Relaxed structures: In0.5Ga0.5As0.9375Sb0.0625/AlAs0.5625Sb0.4375 on InP(001)

Each layer is strained to the substrate's lattice, and an alloy is one quasirandom cell.

A superlattice of the two layers (Al24As38Ga10In14Sb10), relaxed in r2SCAN:
96
Lattice="8.3226 0 0 0 8.3226 0 0 0 35.3344" pbc="T T T"
In 4.149 0.066 0.74
Ga 4.116 4.115 0.733
In 0.042 4.173 0.707
In 0.02 8.306 0.665
As 6.143 4.147 2.118
As 6.269 0.012 2.246
As 2.178 4.227 2.243
As 2.062 8.23 2.319
Ga 2.123 6.203 3.729
In 6.206 6.2 3.742
In 2.083 2.094 3.772
In 6.233 2.123 3.766
As 0.111 6.133 5.163
As 8.319 2.181 5.329
As 4.055 6.24 5.269
As 4.158 2.07 5.35
Ga 0.044 4.207 6.695
Ga 4.127 4.166 6.655
In 0.035 8.27 6.712
Ga 4.121 8.307 6.677
As 6.222 4.243 7.986
As 2.11 4.152 8.101
As 6.112 8.23 8.095
As 2.208 0.015 8.21
Ga 2.202 6.208 9.486
Ga 6.103 6.199 9.457
Ga 2.13 2.122 9.567
In 6.212 2.11 9.555
Sb 8.307 6.249 10.856
As 0.114 2.075 10.971
As 4.16 6.133 10.971
As 4.062 2.186 11.091
Ga 4.129 4.199 12.516
In 4.125 8.282 12.506
In 0.057 0.044 12.608
In 0.024 4.118 12.583
As 6.121 4.153 13.97
As 6.222 0.015 14.059
As 2.192 4.269 14.054
As 2.122 8.215 14.198
In 2.142 2.131 15.571
In 6.181 2.107 15.6
Ga 2.105 6.189 15.605
In 6.227 6.222 15.583
As 0.014 2.121 17.092
As 0.101 6.203 17.063
As 4.067 6.213 17.111
As 4.147 2.105 17.236
Al 0.105 0.009 18.365
Al 0.017 4.155 18.489
Al 4.05 8.293 18.462
Al 4.149 4.188 18.556
As 2.044 0.013 19.878
As 2.057 4.153 19.89
As 6.269 4.162 19.903
Sb 6.27 8.308 19.886
Al 1.994 6.242 21.217
Al 2.065 2.088 21.272
Al 6.25 2.169 21.385
Al 6.357 6.138 21.369
As 0.045 2.096 22.711
As 4.109 2.1 22.701
As 0.07 6.227 22.748
Sb 4.12 6.234 22.775
Al 0.096 0.014 24.09
Al 0.111 4.148 24.11
Al 4.051 0.139 24.203
Al 4.036 4.033 24.225
As 2.035 0.044 25.631
Sb 6.272 0.049 25.635
As 2.032 4.119 25.639
Sb 6.273 4.118 25.643
Al 2.064 6.232 26.956
Al 1.974 2.094 27.075
Al 6.239 6.25 27.169
Al 6.379 2.079 27.294
Sb 4.111 2.097 28.645
As 0.084 2.096 28.67
Sb 0.059 6.238 28.672
Sb 4.086 6.223 28.657
Al 0.122 0.124 30.136
Al 4.017 0.008 30.216
Al 0.035 4.048 30.18
Al 4.136 4.148 30.287
Sb 6.25 0.043 31.621
As 2.047 4.124 31.631
As 6.281 4.103 31.585
As 2.048 0.048 31.679
Al 6.36 6.118 33
Al 1.98 6.226 32.953
Al 2.085 2.113 33.09
Al 6.224 2.192 33.167
As 0.022 2.101 34.447
As 0.022 6.218 34.408
Sb 4.155 6.154 34.445
As 4.124 2.193 34.528
